Relaxed structures from a DFT study of these cases:
- Si on In's site with added H near the interface of amorphous Al2O3 on amorphous In3GaZn2O8
- Si on In's site near the interface of amorphous Al2O3 on amorphous In3GaZn2O8

They can include metastable forms and reference structures, such as a clean host or a free molecule. Learned potentials proposed many of the starting structures, and made any amorphous part.

A periodic cell (Al52Ga10In29O158SiZn20, charge +1), relaxed in r2SCAN:
270
Lattice="11 0 0 0 11 0 0 0 26.1985" pbc="T T T"
O 7.533 9.48 0.241
O 0.332 10.072 0.208
In 8.252 3.521 0.385
O 5.55 7.152 0.641
In 2.549 3.751 0.654
Zn 6.95 0.244 0.841
Zn 3.591 0.357 0.783
O 9.216 5.184 1.031
Ga 5.722 5.257 1.069
In 3.471 7.459 1.114
In 9.393 9.127 1.067
O 5.958 3.193 1.169
O 1.32 7.738 1.17
O 3.844 5.221 1.442
In 0.078 6.041 1.407
Zn 0.043 2.432 1.627
O 9.174 2.25 1.721
O 3.261 9.69 1.743
O 3.273 2.05 1.934
Zn 1.327 9.725 1.963
O 1.029 3.982 2.289
O 5.838 0.136 2.443
O 9.415 7.509 2.392
O 8.815 10.556 2.539
O 0.853 0.799 2.577
Zn 8.441 5.746 2.723
In 5.304 2.143 2.821
O 6.51 5.623 2.785
O 3.918 7.278 3.182
Zn 4.074 5.199 3.446
Ga 10.287 0.117 3.483
Ga 2.314 1.562 3.496
Zn 8.834 2.757 3.527
O 0.538 6.516 3.61
O 0.193 9.453 3.613
In 4.25 9.483 3.578
O 7.132 2.004 3.973
O 9.408 4.519 4.044
Ga 10.168 7.746 4.091
In 7.231 10.727 4.14
O 4.68 3.547 4.248
O 6.113 8.958 4.246
O 3.566 0.42 4.285
In 0.613 4.447 4.33
Zn 2.279 7.133 4.284
O 10.043 1.538 4.591
In 6.36 6.905 4.551
O 2.601 5.295 4.848
O 1.742 2.585 4.929
O 8.501 7.126 4.978
O 2.837 8.779 5.184
Zn 1.08 9.543 5.376
O 8.851 10.184 5.5
In 6.29 2.928 5.662
O 6.813 5.046 5.79
O 10.799 8.1 5.889
O 6.362 0.524 6.022
Zn 4.325 0.528 6.053
In 8.933 5.023 6.077
O 4.937 6.901 6.106
In 3.119 3.89 6.21
O 0.084 4.86 6.34
In 9.171 1.037 6.425
Zn 1.097 1.643 6.571
O 4.507 2.39 6.66
O 8.102 2.964 6.773
In 8.836 8.411 6.763
O 0.995 10.706 6.872
Zn 0.352 6.591 7.087
In 3.774 8.265 7.05
Zn 5.725 5.632 7.31
O 10.508 2.1 7.569
O 4.277 10.284 7.586
O 9.322 6.456 7.678
O 2.113 2.82 7.79
O 7.088 8.722 7.789
O 1.709 7.803 7.896
In 6.432 10.733 8
O 4.152 4.72 8.123
Ga 0.876 9.498 8.231
O 8.421 0.434 8.363
In 4.048 2.598 8.735
In 8.036 2.516 8.83
O 10.146 9.18 8.873
O 6.053 1.782 8.954
In 0.396 3.14 9.11
O 6.538 5.815 9.072
O 4.267 7.914 9.129
Zn 8.542 5.636 9.253
In 6.483 7.936 9.639
O 9.344 3.912 9.707
O 1.827 9.743 9.815
In 3.983 10.044 9.8
Zn 2.259 7.628 9.905
O 3.429 1.054 10.014
In 4.626 5.421 10.122
O 6.069 10 10.114
In 9.391 0.016 10.172
O 10.903 1.405 10.333
O 1.871 3.898 10.386
Ga 10.111 8.035 10.385
O 8.442 7.232 10.466
Zn 1.596 0.582 10.57
O 0.523 6.924 10.624
O 4.637 3.39 10.739
O 8.021 1.595 10.89
Zn 5.972 1.769 10.928
O 3.238 6.592 11.311
O 5.685 6.741 11.517
Ga 3.009 2.904 11.613
O 9.928 9.52 11.561
In 9.214 2.944 11.899
In 1.405 5.413 11.898
O 3.601 9.068 11.884
Zn 7.744 6.444 12.154
O 2.141 1.392 12.279
O 10.872 3.961 12.407
Si 4.463 7.617 12.356
O 7.936 4.584 12.542
O 5.338 1.272 12.675
O 2.882 4.2 12.886
Zn 5.622 10.452 12.895
O 5.735 8.606 12.984
O 10.035 1.384 13.294
Ga 9.897 9.01 13.333
O 8.558 7.708 13.43
In 2.391 9.426 13.51
Ga 0.864 1.462 13.579
O 0.61 8.34 13.715
O 3.787 7.144 13.796
O 0.823 5.69 13.989
Al 10.959 4.198 14.143
Zn 4.055 5.027 14.063
Ga 5.866 2.165 14.198
O 5.703 4.003 14.185
Al 7.556 4.271 14.245
O 7.702 2.457 14.401
O 1.393 10.937 14.487
In 7.054 8.481 14.638
O 0.931 2.871 14.747
O 6.508 10.509 14.681
O 9.471 9.956 14.858
O 9.418 4.513 14.962
Al 0.695 7.08 14.966
In 9.131 1.101 15.208
O 7.29 5.744 15.349
O 3.067 9.253 15.5
O 5.26 1.593 15.889
O 10.166 7.256 15.854
Al 3.701 7.57 15.854
O 4.084 5.735 15.962
Al 8.974 5.937 15.969
O 5.616 7.666 15.988
O 1.972 6.85 16.109
Al 1.877 10.465 16.201
Al 6.185 0.098 16.294
Al 9.758 8.975 16.335
O 2.967 3.486 16.379
Al 5.799 5.827 16.433
Al 1.254 2.634 16.522
O 8.069 8.501 16.639
O 10.387 2.053 16.693
Al 2.399 5.155 16.673
O 7.855 0.42 16.811
O 2.05 1.088 16.826
Al 4.526 2.873 16.942
O 0.341 9.668 16.887
O 0.611 4.325 17.022
O 5.768 4.153 17.226
Al 9.801 3.563 17.428
O 5.498 9.858 17.362
O 8.887 5.133 17.529
Al 6.547 8.281 17.516
O 3.845 7.762 17.845
O 8.062 2.869 17.877
O 6.633 6.407 17.985
Al 7.276 4.426 18.148
O 2.625 10.216 18.116
Al 7.936 1.216 18.379
O 4.228 1.986 18.421
O 2.526 5.324 18.429
Al 4.123 9.401 18.366
Al 0.853 9.614 18.632
Al 2.549 1.107 18.666
O 1.438 2.568 18.743
Al 2.715 6.968 18.951
Al 1.101 4.378 19.071
O 6.482 0.594 19.183
O 10.223 3.493 19.21
O 1.332 8.006 19.154
O 10.153 9.102 19.23
O 6.811 8.559 19.262
O 9.357 0.869 19.375
O 0.03 5.764 19.446
O 0.842 0.202 19.515
Al 10.912 1.84 19.519
Al 7.209 6.82 19.711
O 7.504 4.758 19.891
Al 10.665 7.451 19.906
Al 5.072 1.552 19.956
Al 9.435 5.052 19.978
O 8.921 6.83 20.042
O 4.526 9.374 20.148
Al 6.377 10.009 20.32
Al 9.472 10.335 20.264
O 3.351 0.876 20.371
O 3.429 6.791 20.547
O 1.834 4.309 20.882
O 5.924 6.413 20.886
O 5.894 2.856 20.956
O 7.973 10.22 21.091
O 0.461 1.894 21.25
Al 6.114 4.657 21.335
Al 4.814 7.78 21.317
Al 0.967 0.184 21.443
O 5.556 0.389 21.397
O 2.087 9.825 21.547
Al 3.792 10.505 21.489
Al 2.927 5.502 21.635
O 0.144 7.444 21.62
O 9.822 4.646 21.653
O 10.43 10.387 21.717
O 6.152 8.814 21.979
Al 1.365 3.099 22.082
O 4.345 4.588 22.21
Al 6.473 1.711 22.303
Al 1.691 8.158 22.398
Al 0.096 5.767 22.54
O 3.61 8.263 22.598
O 8.143 2.281 22.691
Al 7.545 9.582 22.681
O 7.164 4.853 22.84
O 1.873 6.302 22.801
O 2.753 2.41 22.998
Al 8.789 4.066 22.974
O 0.632 4.043 23.331
O 3.967 10.915 23.305
O 0.997 0.415 23.429
Al 10.45 10.006 23.426
Al 4.116 3.414 23.525
O 8.971 8.905 23.481
O 7.016 0.086 23.595
O 5.564 2.403 23.695
O 9.826 5.899 23.796
Al 2.631 0.859 23.884
O 0.732 8.805 23.867
O 4.977 6.419 24.102
Al 4.112 7.887 24.228
Al 8.482 1.457 24.26
Al 6.529 5.753 24.252
Al 9.224 7.384 24.433
Al 5.388 10.789 24.373
O 9.81 0.319 24.563
O 9.315 3.363 24.6
O 5.349 9.083 24.83
O 7.526 7.112 24.853
Al 0.044 3.855 24.96
O 3.977 3.392 25.308
Al 0.504 0.613 25.365
O 2.785 8.032 25.36
O 2.323 0.627 25.562
Al 5.655 2.584 25.608
O 6.566 4.595 25.592
Al 0.994 8.408 25.633
O 7.432 1.782 25.669
O 5.159 0.764 25.842
O 10.239 7.768 25.817
Al 6.515 8.202 25.842
O 0.426 2.336 25.866
O 0.991 4.954 25.974

A periodic cell (Al52Ga10In29O158SiZn20, charge +1), relaxed in r2SCAN:
270
Lattice="11 0 0 0 11 0 0 0 26.1985" pbc="T T T"
O 0.349 10.111 0.209
In 8.278 3.501 0.338
O 7.527 9.454 0.261
In 2.543 3.777 0.616
O 5.564 7.125 0.604
Zn 6.878 0.204 0.82
Zn 3.557 0.379 0.777
O 9.234 5.181 1.004
Ga 5.739 5.245 1.051
In 3.494 7.465 1.102
In 9.391 9.136 1.109
O 5.969 3.193 1.156
O 1.344 7.763 1.177
O 3.86 5.223 1.422
In 0.092 6.068 1.428
Zn 0.054 2.502 1.576
O 9.194 2.256 1.704
O 3.289 9.705 1.738
O 3.304 2.078 1.913
Zn 1.353 9.734 1.947
O 1.047 4.024 2.286
O 9.443 7.505 2.438
O 5.839 0.117 2.466
O 0.881 0.85 2.518
O 8.855 10.548 2.584
Zn 8.451 5.736 2.696
In 5.332 2.14 2.806
O 6.517 5.634 2.782
O 3.972 7.296 3.162
Ga 10.357 0.166 3.439
Zn 4.159 5.222 3.413
Ga 2.336 1.586 3.455
Zn 8.89 2.787 3.512
O 0.59 6.559 3.637
O 0.246 9.496 3.623
In 4.325 9.511 3.558
O 7.185 2.015 3.905
O 9.451 4.555 4.029
Ga 10.203 7.77 4.141
In 7.294 10.73 4.145
O 4.707 3.544 4.235
O 6.178 8.95 4.237
O 3.532 0.418 4.287
In 0.662 4.485 4.328
Zn 2.342 7.166 4.269
O 10.07 1.54 4.576
In 6.442 6.916 4.605
O 2.691 5.342 4.841
O 1.792 2.614 4.892
O 8.56 7.183 5.059
O 2.995 8.751 5.211
Zn 1.223 9.537 5.332
In 6.381 2.92 5.608
O 6.865 5.024 5.723
O 8.798 10.21 5.658
O 6.293 0.558 5.894
O 10.886 8.164 5.911
Zn 4.279 0.594 6.055
In 3.205 3.875 6.115
In 8.98 5.047 6.079
O 0.131 4.877 6.327
O 5.255 6.993 6.361
In 9.277 1.095 6.462
Zn 1.287 1.607 6.548
O 4.609 2.464 6.685
O 8.209 2.957 6.729
O 1.357 10.679 6.835
In 8.921 8.451 6.888
Zn 0.444 6.615 7.058
In 3.901 8.296 7.112
Zn 5.874 5.477 7.386
O 10.741 1.897 7.596
O 4.374 10.359 7.624
O 2.206 2.916 7.729
O 9.404 6.487 7.66
In 6.5 10.842 7.846
O 1.848 7.789 7.886
O 7.233 8.884 8.104
Ga 1.037 9.506 8.187
O 4.247 4.824 8.31
O 8.406 0.588 8.35
In 4.071 2.681 8.763
In 7.833 2.756 8.843
O 10.297 9.224 8.816
O 6.954 4.738 8.889
O 5.963 1.632 8.957
In 0.471 3.099 9.093
O 4.36 8.131 9.244
Zn 8.699 5.623 9.262
O 9.534 3.862 9.667
O 1.906 9.764 9.812
In 4.016 10.228 9.82
Zn 2.519 7.609 9.893
In 6.564 8.211 9.935
In 9.394 0.079 10.094
O 3.286 1.185 10.065
In 5.06 5.21 10.245
O 10.895 1.445 10.427
O 1.964 3.803 10.396
O 8.777 7.212 10.408
Ga 10.377 8.089 10.366
O 5.995 10.14 10.646
Zn 1.504 0.484 10.671
O 0.832 6.997 10.675
O 8.021 1.638 10.835
O 4.753 3.255 10.819
Zn 6.044 1.598 10.969
O 6.362 6.516 10.995
O 3.578 6.599 11.479
O 10.014 9.584 11.51
Ga 3.071 2.706 11.578
In 9.319 2.934 11.778
In 1.527 5.333 11.88
Zn 8.027 6.319 12.039
O 3.526 9.254 12.054
O 2.132 1.241 12.381
O 10.899 4.034 12.374
O 7.983 4.476 12.53
Si 4.105 7.734 12.566
O 5.283 1.158 12.69
Zn 5.595 10.236 12.683
O 2.909 4.049 12.852
O 5.652 8.147 12.85
O 10 1.438 13.282
O 8.537 7.734 13.327
Ga 9.852 9.051 13.286
Ga 0.808 1.493 13.6
O 0.547 8.4 13.734
In 2.278 9.601 13.665
O 0.896 5.692 13.993
O 3.344 7.495 13.971
Al 10.929 4.253 14.104
Ga 5.851 2.064 14.159
O 5.67 3.907 14.186
Al 7.526 4.21 14.218
Zn 3.844 4.505 14.361
O 7.659 2.405 14.461
In 6.962 8.268 14.557
O 6.319 10.272 14.566
O 1.192 0.021 14.653
O 0.894 2.928 14.733
O 9.401 9.966 14.827
O 9.39 4.538 14.923
Al 0.686 7.102 14.939
In 9.116 1.086 15.195
O 7.227 5.745 15.291
O 2.959 9.37 15.667
O 10.119 7.249 15.798
O 5.201 1.503 15.857
O 3.984 5.749 15.896
Al 8.919 5.938 15.94
Al 3.56 7.624 15.873
O 5.516 7.639 15.973
O 1.859 6.872 16.207
Al 6.11 10.975 16.173
O 2.968 3.499 16.287
Al 9.682 8.96 16.285
Al 1.749 10.517 16.325
Al 5.712 5.811 16.388
Al 1.18 2.641 16.488
O 8.002 8.43 16.584
O 7.761 0.361 16.742
O 10.345 2.061 16.677
Al 2.323 5.17 16.695
O 1.998 1.144 16.906
Al 4.499 2.801 16.92
O 0.213 9.688 16.962
O 0.6 4.3 17.067
O 5.704 4.128 17.172
O 5.44 9.828 17.349
Al 9.726 3.533 17.453
O 8.823 5.101 17.484
Al 6.48 8.256 17.486
O 7.989 2.829 17.85
O 3.779 7.762 17.852
O 6.566 6.371 17.954
Al 7.213 4.404 18.111
O 2.531 10.236 18.197
Al 7.854 1.16 18.323
O 4.173 1.988 18.432
O 2.504 5.304 18.446
Al 4.048 9.41 18.351
Al 2.489 1.126 18.727
Al 0.767 9.597 18.699
O 1.378 2.567 18.849
Al 2.662 6.96 18.958
Al 1.076 4.367 19.101
O 6.425 0.554 19.183
O 10.125 3.472 19.234
O 1.271 7.98 19.18
O 6.773 8.531 19.235
O 10.098 9.074 19.316
O 9.28 0.851 19.351
O 10.98 5.728 19.483
O 0.744 0.195 19.58
Al 10.835 1.835 19.566
Al 7.162 6.796 19.679
O 7.452 4.723 19.865
Al 10.612 7.421 19.941
Al 5.027 1.516 19.951
Al 9.381 5.024 20.022
O 8.867 6.794 20.052
O 4.487 9.36 20.138
Al 6.337 9.976 20.308
Al 9.43 10.345 20.291
O 3.314 0.861 20.397
O 3.398 6.784 20.545
O 5.855 2.826 20.939
O 1.809 4.312 20.897
O 5.886 6.387 20.861
O 7.924 10.201 21.097
O 0.383 1.902 21.302
Al 6.071 4.635 21.304
Al 4.786 7.762 21.297
O 5.514 0.351 21.41
Al 0.9 0.188 21.49
Al 3.741 10.462 21.506
Al 2.913 5.496 21.639
O 2.022 9.821 21.561
O 9.748 4.656 21.722
O 0.11 7.413 21.65
O 10.359 10.406 21.768
O 6.134 8.77 21.961
Al 1.352 3.089 22.087
O 4.327 4.564 22.195
Al 6.413 1.683 22.266
Al 1.663 8.153 22.407
Al 0.114 5.755 22.576
O 3.599 8.299 22.579
O 8.101 2.17 22.674
Al 7.527 9.517 22.673
O 7.13 4.791 22.81
O 1.895 6.322 22.808
Al 8.695 3.899 22.919
O 2.745 2.387 22.978
O 0.665 4.064 23.324
O 3.927 10.896 23.328
O 0.967 0.413 23.457
Al 4.104 3.39 23.508
O 8.957 8.865 23.495
Al 10.423 9.984 23.464
O 7.006 0.015 23.625
O 5.546 2.362 23.681
Al 2.603 0.865 23.896
O 0.715 8.795 23.883
O 10.042 5.928 23.97
O 4.992 6.427 24.044
Al 8.365 1.288 24.24
Al 6.528 5.726 24.222
Al 4.108 7.883 24.204
Al 5.356 10.767 24.377
Al 9.264 7.369 24.481
O 9.773 0.289 24.589
O 9.265 3.43 24.559
O 7.55 7.067 24.837
O 5.36 9.06 24.818
Al 10.966 4.029 24.923
O 3.98 3.394 25.287
Al 0.464 0.682 25.37
O 2.796 8.048 25.353
O 2.29 0.723 25.58
Al 5.653 2.591 25.599
O 6.553 4.564 25.558
Al 0.999 8.433 25.648
O 7.412 1.755 25.663
O 5.143 0.751 25.843
O 0.361 2.429 25.815
Al 6.535 8.174 25.817
O 10.233 7.819 25.877
O 1.011 5.014 25.983

A periodic cell (Al52Ga10In29O158SiZn20, net moment 1 μB), relaxed in r2SCAN:
270
Lattice="11 0 0 0 11 0 0 0 26.1985" pbc="T T T"
O 7.539 9.481 0.242
O 0.336 10.074 0.208
In 8.237 3.531 0.395
In 2.556 3.771 0.642
O 5.546 7.164 0.615
Zn 6.934 0.241 0.829
Zn 3.584 0.362 0.781
O 9.215 5.202 1.014
O 5.965 3.202 1.146
Ga 5.729 5.277 1.055
In 3.474 7.477 1.117
In 9.392 9.12 1.091
O 1.319 7.739 1.166
O 3.851 5.239 1.422
In 0.086 6.037 1.429
Zn 0.049 2.464 1.619
O 9.182 2.269 1.717
O 3.264 9.695 1.746
O 3.277 2.065 1.909
Zn 1.329 9.726 1.969
O 1.029 4.022 2.28
O 5.835 0.14 2.436
O 9.429 7.514 2.428
O 0.855 0.827 2.554
O 8.834 10.553 2.562
Zn 8.442 5.757 2.718
In 5.32 2.149 2.8
O 6.511 5.645 2.77
O 3.933 7.291 3.181
Zn 4.118 5.221 3.431
Ga 10.312 0.144 3.483
Ga 2.32 1.586 3.476
Zn 8.862 2.779 3.535
O 0.556 6.546 3.633
O 0.215 9.479 3.634
In 4.272 9.498 3.587
O 7.156 2.019 3.939
O 9.425 4.552 4.038
Ga 10.179 7.764 4.141
In 7.252 10.742 4.149
O 4.694 3.551 4.207
O 6.145 8.96 4.215
O 3.52 0.414 4.286
In 0.632 4.475 4.341
Zn 2.299 7.16 4.298
O 10.034 1.541 4.6
In 6.395 6.923 4.592
O 2.646 5.33 4.84
O 1.759 2.621 4.9
O 8.525 7.173 5.043
O 2.92 8.761 5.226
Zn 1.153 9.544 5.376
In 6.299 2.941 5.622
O 8.793 10.223 5.614
O 6.821 5.052 5.741
O 6.277 0.558 5.943
O 10.835 8.145 5.924
Zn 4.253 0.588 6.063
In 8.941 5.057 6.083
In 3.123 3.951 6.227
O 0.092 4.897 6.343
O 5.148 6.994 6.302
In 9.16 1.116 6.474
Zn 1.184 1.619 6.533
O 4.513 2.457 6.658
O 8.105 3.009 6.781
In 8.856 8.467 6.865
O 1.198 10.69 6.881
Zn 0.381 6.621 7.111
In 3.833 8.295 7.128
Zn 5.821 5.546 7.379
O 10.624 2.009 7.536
O 4.296 10.357 7.639
O 9.335 6.495 7.692
O 2.114 2.878 7.755
O 1.772 7.799 7.944
In 6.42 10.844 7.924
O 7.151 8.86 8.047
O 4.134 4.795 8.158
Ga 0.913 9.5 8.229
O 8.329 0.62 8.38
In 3.984 2.636 8.746
O 10.153 9.199 8.818
In 7.74 2.816 8.878
O 5.912 1.712 8.955
O 6.753 4.945 9.046
In 0.368 3.122 9.082
O 4.361 8.065 9.22
Zn 8.608 5.644 9.267
O 9.419 3.905 9.698
O 1.804 9.751 9.848
In 3.941 10.164 9.842
In 6.476 8.208 9.908
O 3.259 1.14 10.048
Zn 2.302 7.641 9.964
In 9.265 0.097 10.147
In 4.774 5.31 10.146
O 10.799 1.448 10.395
O 1.867 3.808 10.384
O 8.412 7.247 10.441
Ga 10.116 8.066 10.353
O 5.975 10.188 10.528
Zn 1.444 0.545 10.614
O 0.529 6.947 10.646
O 4.636 3.324 10.771
O 7.926 1.693 10.884
Zn 5.935 1.716 10.962
O 3.299 6.509 11.292
O 5.74 6.731 11.422
O 9.871 9.55 11.52
Ga 2.992 2.771 11.596
In 9.263 2.94 11.822
In 1.434 5.346 11.861
O 3.528 8.983 11.891
Zn 7.821 6.394 12.147
O 2.094 1.268 12.329
Si 4.422 7.547 12.34
O 10.888 3.944 12.414
O 7.962 4.557 12.557
O 5.239 1.238 12.702
Zn 5.697 10.396 12.691
O 2.859 4.085 12.877
O 5.695 8.52 12.964
O 10.002 1.386 13.301
Ga 9.889 9.02 13.297
O 8.555 7.71 13.402
In 2.363 9.518 13.483
Ga 0.82 1.449 13.613
O 0.604 8.358 13.695
O 3.806 7.028 13.787
Zn 4.024 4.96 14.037
O 0.834 5.682 13.962
Al 10.962 4.194 14.141
Ga 5.828 2.129 14.183
O 5.689 3.976 14.179
Al 7.544 4.227 14.245
O 7.659 2.427 14.445
O 1.324 10.929 14.544
In 7.024 8.453 14.599
O 6.491 10.478 14.607
O 0.917 2.864 14.766
O 9.459 9.941 14.84
Al 0.698 7.079 14.927
O 9.428 4.482 14.984
In 9.107 1.082 15.202
O 7.287 5.705 15.347
O 3.043 9.222 15.47
O 10.165 7.231 15.826
Al 3.688 7.53 15.805
O 5.233 1.554 15.885
O 4.068 5.697 15.965
Al 8.969 5.917 15.965
O 5.603 7.631 15.966
O 1.959 6.825 16.091
Al 6.168 0.056 16.229
Al 1.86 10.431 16.216
Al 9.746 8.947 16.299
O 2.953 3.456 16.391
Al 5.784 5.791 16.414
Al 1.242 2.607 16.533
O 8.061 8.461 16.613
O 10.377 2.021 16.704
Al 2.397 5.135 16.666
O 7.826 0.383 16.791
O 2.039 1.059 16.841
Al 4.514 2.836 16.939
O 0.319 9.633 16.895
O 0.6 4.301 17.039
O 5.754 4.12 17.222
O 5.489 9.832 17.329
Al 9.788 3.543 17.411
O 8.877 5.116 17.533
Al 6.535 8.253 17.488
O 3.838 7.738 17.832
O 8.049 2.843 17.861
O 6.617 6.38 17.971
Al 7.264 4.401 18.135
O 2.612 10.182 18.115
Al 4.12 9.376 18.343
Al 7.914 1.186 18.354
O 4.214 1.963 18.427
O 2.514 5.309 18.425
Al 0.835 9.587 18.634
Al 2.536 1.085 18.668
O 1.425 2.549 18.747
Al 2.708 6.953 18.94
Al 1.084 4.362 19.052
O 6.469 0.569 19.179
O 10.203 3.473 19.203
O 1.319 7.98 19.154
O 6.799 8.54 19.238
O 10.144 9.082 19.247
O 9.338 0.848 19.36
O 0.016 5.745 19.444
O 0.827 0.183 19.509
Al 10.893 1.823 19.504
Al 7.194 6.803 19.69
O 7.489 4.73 19.881
Al 10.65 7.43 19.904
Al 5.061 1.526 19.956
Al 9.419 5.031 19.963
O 8.904 6.809 20.032
O 4.518 9.354 20.133
Al 6.366 9.988 20.304
Al 9.46 10.323 20.261
O 3.331 0.852 20.376
O 3.42 6.778 20.541
O 1.822 4.297 20.875
O 5.914 6.393 20.869
O 5.886 2.83 20.955
O 7.959 10.203 21.081
O 0.446 1.882 21.24
Al 6.107 4.636 21.318
Al 4.807 7.761 21.308
Al 0.956 0.174 21.431
O 5.541 0.363 21.391
O 2.065 9.806 21.537
Al 3.777 10.474 21.485
O 9.807 4.64 21.646
Al 2.916 5.488 21.624
O 0.128 7.43 21.619
O 10.415 10.389 21.716
O 6.149 8.79 21.966
Al 1.35 3.088 22.071
O 4.337 4.573 22.195
Al 6.472 1.68 22.3
Al 1.677 8.148 22.392
Al 0.086 5.757 22.532
O 3.603 8.269 22.585
O 8.138 2.274 22.683
Al 7.533 9.572 22.673
O 7.154 4.846 22.826
O 1.867 6.294 22.791
O 2.741 2.403 22.989
Al 8.775 4.057 22.961
O 0.62 4.036 23.321
O 3.951 10.906 23.298
O 0.989 0.404 23.421
Al 10.444 10.011 23.426
Al 4.111 3.401 23.509
O 8.965 8.909 23.478
O 6.999 0.082 23.575
O 5.556 2.386 23.683
O 9.825 5.899 23.797
Al 2.618 0.854 23.875
O 0.72 8.796 23.863
O 4.974 6.428 24.066
Al 6.523 5.761 24.232
Al 4.108 7.894 24.218
Al 8.502 1.488 24.265
Al 9.226 7.388 24.432
Al 5.378 10.796 24.361
O 9.808 0.325 24.564
O 9.306 3.358 24.589
O 7.521 7.12 24.834
O 5.351 9.089 24.815
Al 0.035 3.863 24.954
O 3.978 3.397 25.29
Al 0.5 0.616 25.373
O 2.784 8.04 25.353
O 2.318 0.633 25.555
Al 5.653 2.586 25.594
O 6.566 4.609 25.573
Al 0.988 8.41 25.633
O 7.43 1.785 25.66
O 5.153 0.765 25.833
O 10.229 7.779 25.821
Al 6.519 8.213 25.829
O 0.417 2.342 25.855
O 0.987 4.962 25.962
